Relaxed structures: F-43m AlSb(110) on I4/mmm Bi2O2Te(103)

4 cells of AlSb(110) on 3 of Bi2O2Te(103), with [1-11] along [3-3-1]; the film is strained by −0.1% and −3.2% in the plane and +1.5% along its normal. The learned potential PET-MAD placed the film on the substrate, for up to three pairs of terminations. DFT then relaxed up to 6 Å on each side of the interface, with the rest of the substrate held and the rest of the film rigid, and the same atoms of each slab alone.

The interface (44 Al, 48 Bi, 48 O, 44 Sb and 24 Te atoms), relaxed in r2SCAN+rVV10:
208
Lattice="-5.9695 -8.714 0 5.9695 -8.714 0 0 0 60.48" pbc="T T F"
O -2.002 -10.822 7.166
O 1.978 -10.822 7.166
O -0.012 -2.108 7.166
Bi -2 -13.008 7.683
Bi 1.98 -13.008 7.683
Bi -0.01 -4.294 7.683
Te -0.007 -15.702 7.787
Te -1.997 -6.988 7.787
Te 1.983 -6.988 7.787
Bi -4.012 -9.978 7.94
Bi -0.033 -9.978 7.94
Bi 3.947 -9.978 7.94
O -0.009 -12.143 8.469
O -1.999 -3.429 8.469
O 1.98 -3.429 8.469
O -1.994 -13.392 9.882
O 1.986 -13.392 9.882
O -0.004 -4.678 9.882
Bi -3.977 -6.981 10.327
Bi 0.002 -6.981 10.327
Bi 3.982 -6.981 10.327
Te -1.982 -9.761 10.568
Te 1.998 -9.761 10.568
Te 0.008 -1.047 10.568
Bi -0.003 -12.592 10.821
Bi -1.993 -3.879 10.821
Bi 1.987 -3.879 10.821
O 0.002 -14.762 11.33
O -1.988 -6.049 11.33
O 1.992 -6.049 11.33
O -3.98 -7.472 12.751
O 0 -7.472 12.751
O 3.98 -7.472 12.751
Bi -3.98 -9.73 13.358
Bi 0 -9.73 13.358
Bi 3.98 -9.73 13.358
Te -1.99 -12.511 13.475
Te 1.99 -12.511 13.475
Te 0 -3.796 13.475
Bi 0 -15.291 13.592
Bi -1.99 -6.577 13.592
Bi 1.99 -6.577 13.592
O -1.99 -8.835 14.2
O 1.99 -8.835 14.2
O 0 -0.121 14.2
O -3.98 -10.198 15.65
O 0 -10.198 15.65
O 3.98 -10.198 15.65
Bi 0 -12.457 16.257
Bi -1.99 -3.743 16.257
Bi 1.99 -3.743 16.257
Te -3.98 -6.523 16.375
Te 0 -6.523 16.375
Te 3.98 -6.523 16.375
Bi -1.99 -9.303 16.492
Bi 1.99 -9.303 16.492
Bi 0 -0.589 16.492
O -1.99 -11.561 17.099
O 1.99 -11.561 17.099
O 0 -2.847 17.099
O 0 -12.925 18.549
O -1.99 -4.21 18.549
O 1.99 -4.21 18.549
Bi 0 -15.183 19.157
Bi -1.99 -6.469 19.157
Bi 1.99 -6.469 19.157
Te -3.98 -9.249 19.274
Te 0 -9.249 19.274
Te 3.98 -9.249 19.274
Bi -1.99 -12.029 19.391
Bi 1.99 -12.029 19.391
Bi 0 -3.315 19.391
O -1.99 -14.288 19.998
O 1.99 -14.288 19.998
O 0 -5.574 19.998
O 0 -15.651 21.448
O -1.99 -6.937 21.448
O 1.99 -6.937 21.448
Bi -1.99 -9.195 22.056
Bi 1.99 -9.195 22.056
Bi 0 -0.481 22.056
Te 0 -11.975 22.173
Te -1.99 -3.261 22.173
Te 1.99 -3.261 22.173
Bi -3.98 -6.042 22.29
Bi 0 -6.042 22.29
Bi 3.98 -6.042 22.29
O -3.98 -8.3 22.898
O 0 -8.3 22.898
O 3.98 -8.3 22.898
O -1.988 -9.654 24.35
O 1.965 -9.615 24.302
O 0.022 -0.897 24.357
Bi 0.018 -3.129 24.874
Bi 1.914 -12.097 25.019
Bi -1.988 -11.904 25.04
Bi 3.86 -8.758 25.144
Bi -3.953 -8.743 25.11
Te -2.022 -5.974 25.101
Te 1.996 -5.961 25.061
Te 0.019 -14.715 25.223
Bi 0.061 -8.762 25.174
O -3.963 -10.989 25.708
O 3.937 -10.97 25.707
O 0.026 -11.012 25.869
O -0.115 -3.578 27.079
O 1.99 -12.383 27.321
O -1.93 -12.262 27.346
Bi -0.069 -5.66 27.699
Bi 3.88 -11.388 27.945
Te 1.937 -8.707 27.851
Bi 0.064 -11.581 28.148
Bi -3.854 -11.448 28.146
Bi 3.525 -6.208 28.117
Te -1.913 -8.58 28.188
O 1.817 -4.912 28.517
Bi -4.263 -6.455 28.642
Te 5.9 -8.799 28.723
O -1.26 -4.61 29.208
O -0.036 -13.489 29.406
Al -0.917 -13.399 30.945
Sb 2.852 -11.061 30.945
Al -1.67 -8.969 30.895
Al -1.614 -4.517 30.923
Sb -2.698 -11.37 30.998
Al 4.577 -9.025 31.078
Sb 3.366 -6.706 31.077
Sb -3.008 -6.739 31.293
Sb 0.086 -8.894 33
Sb 0.074 -4.568 33.034
Al 1.602 -6.715 33.085
Al -4.25 -11.218 33.163
Sb 0.179 -0.339 33.208
Sb 0.201 -13.231 33.313
Al 1.644 -11.033 33.261
Al -4.469 -6.779 33.442
Al -1.294 -8.944 35.316
Sb 3.081 -6.778 35.327
Al -1.316 -4.571 35.33
Al -1.393 -13.305 35.41
Sb -2.837 -11.108 35.396
Sb 3.143 -11.107 35.423
Al 4.629 -8.946 35.383
Sb -2.788 -6.772 35.453
Sb 0.132 -13.297 37.585
Al 1.64 -11.119 37.585
Sb 0.132 -8.94 37.585
Al -4.329 -6.762 37.585
Al 1.64 -6.762 37.585
Sb 0.132 -4.583 37.585
Al 1.64 -2.405 37.585
Sb 0.132 -0.226 37.585
Al -1.345 -13.297 39.797
Sb -2.853 -11.119 39.797
Sb 3.117 -11.119 39.797
Al -1.344 -8.94 39.797
Al 4.625 -8.94 39.797
Sb -2.852 -6.762 39.797
Sb 3.117 -6.762 39.797
Al -1.345 -4.583 39.797
Sb 0.132 -13.297 42.009
Al 1.64 -11.119 42.009
Sb 0.132 -8.94 42.009
Al -4.329 -6.762 42.009
Al 1.64 -6.762 42.009
Sb 0.132 -4.583 42.009
Al 1.64 -2.405 42.009
Sb 0.132 -0.226 42.009
Al -1.345 -13.297 44.221
Sb -2.853 -11.119 44.221
Sb 3.117 -11.119 44.221
Al -1.344 -8.94 44.221
Al 4.625 -8.94 44.221
Sb -2.852 -6.762 44.221
Sb 3.117 -6.762 44.221
Al -1.345 -4.583 44.221
Sb 0.132 -13.297 46.433
Al 1.64 -11.119 46.433
Sb 0.132 -8.94 46.433
Al -4.329 -6.762 46.433
Al 1.64 -6.762 46.433
Sb 0.132 -4.583 46.433
Al 1.64 -2.405 46.433
Sb 0.132 -0.226 46.433
Al -1.371 -13.292 48.612
Al -1.371 -8.935 48.612
Al 4.599 -8.935 48.612
Al -1.371 -4.578 48.612
Sb -2.882 -11.114 48.67
Sb 3.088 -11.114 48.67
Sb -2.882 -6.757 48.67
Sb 3.088 -6.757 48.67
Sb 0.144 -13.296 50.796
Sb 0.144 -8.939 50.796
Sb 0.144 -4.582 50.796
Sb 0.144 -0.225 50.796
Al -4.302 -11.117 50.957
Al 1.667 -11.117 50.957
Al -4.302 -6.76 50.957
Al 1.667 -6.76 50.957
Al -1.841 -13.29 52.516
Al -1.841 -8.934 52.516
Al 4.129 -8.934 52.516
Al -1.841 -4.577 52.516
Sb -3.071 -11.114 53.331
Sb 2.899 -11.114 53.331
Sb -3.071 -6.757 53.331
Sb 2.899 -6.757 53.331

The strained slab of F-43m AlSb(110) alone (44 Al and 44 Sb atoms), relaxed in r2SCAN+rVV10:
88
Lattice="-5.9695 -8.714 0 5.9695 -8.714 0 0 0 35.84" pbc="T T F"
Sb -3.1 -11.119 6.586
Sb 2.869 -11.119 6.586
Sb -3.1 -6.762 6.586
Sb 2.869 -6.762 6.586
Al -1.849 -13.298 7.389
Al -1.849 -8.941 7.389
Al 4.12 -8.941 7.389
Al -1.849 -4.584 7.389
Al -4.318 -11.12 8.975
Al 1.652 -11.12 8.975
Al -4.318 -6.763 8.975
Al 1.652 -6.763 8.975
Sb 0.127 -13.299 9.12
Sb 0.127 -8.942 9.12
Sb 0.127 -4.585 9.12
Sb 0.128 -0.228 9.12
Al -1.383 -13.3 11.315
Sb -2.9 -11.121 11.257
Sb 3.069 -11.121 11.257
Al -1.383 -8.943 11.315
Al 4.586 -8.943 11.315
Sb -2.9 -6.764 11.257
Sb 3.069 -6.764 11.257
Al -1.383 -4.585 11.315
Sb 0.112 -13.301 13.495
Al 1.62 -11.123 13.496
Sb 0.112 -8.944 13.495
Al -4.35 -6.766 13.496
Al 1.62 -6.766 13.496
Sb 0.112 -4.587 13.495
Al 1.62 -2.409 13.496
Sb 0.112 -0.23 13.495
Al -1.365 -13.301 15.708
Sb -2.873 -11.123 15.707
Sb 3.096 -11.123 15.707
Al -1.365 -8.944 15.708
Al 4.604 -8.944 15.708
Sb -2.873 -6.766 15.707
Sb 3.096 -6.766 15.707
Al -1.365 -4.587 15.708
Sb 0.112 -13.301 17.919
Al 1.62 -11.123 17.92
Sb 0.112 -8.944 17.919
Al -4.35 -6.766 17.92
Al 1.62 -6.766 17.92
Sb 0.112 -4.587 17.919
Al 1.62 -2.409 17.92
Sb 0.112 -0.23 17.919
Al -1.365 -13.301 20.132
Sb -2.873 -11.123 20.132
Sb 3.096 -11.123 20.132
Al -1.365 -8.944 20.132
Al 4.604 -8.944 20.132
Sb -2.873 -6.766 20.132
Sb 3.096 -6.766 20.132
Al -1.365 -4.587 20.132
Sb 0.112 -13.301 22.344
Al 1.62 -11.123 22.344
Sb 0.112 -8.944 22.344
Al -4.35 -6.766 22.344
Al 1.62 -6.766 22.344
Sb 0.112 -4.587 22.344
Al 1.62 -2.409 22.344
Sb 0.112 -0.23 22.344
Al -1.391 -13.296 24.523
Al -1.391 -8.939 24.523
Al 4.578 -8.939 24.523
Al -1.391 -4.582 24.523
Sb -2.902 -11.118 24.581
Sb 3.067 -11.118 24.581
Sb -2.902 -6.761 24.581
Sb 3.067 -6.761 24.581
Sb 0.124 -13.3 26.707
Sb 0.124 -8.943 26.707
Sb 0.124 -4.586 26.707
Sb 0.124 -0.229 26.707
Al 1.647 -11.121 26.867
Al -4.323 -6.764 26.867
Al 1.647 -6.764 26.867
Al 1.647 -2.407 26.867
Al -1.861 -13.295 28.426
Al -1.861 -8.938 28.426
Al 4.108 -8.938 28.426
Al -1.861 -4.581 28.426
Sb -3.091 -11.118 29.242
Sb 2.878 -11.118 29.242
Sb -3.091 -6.761 29.242
Sb 2.878 -6.761 29.242
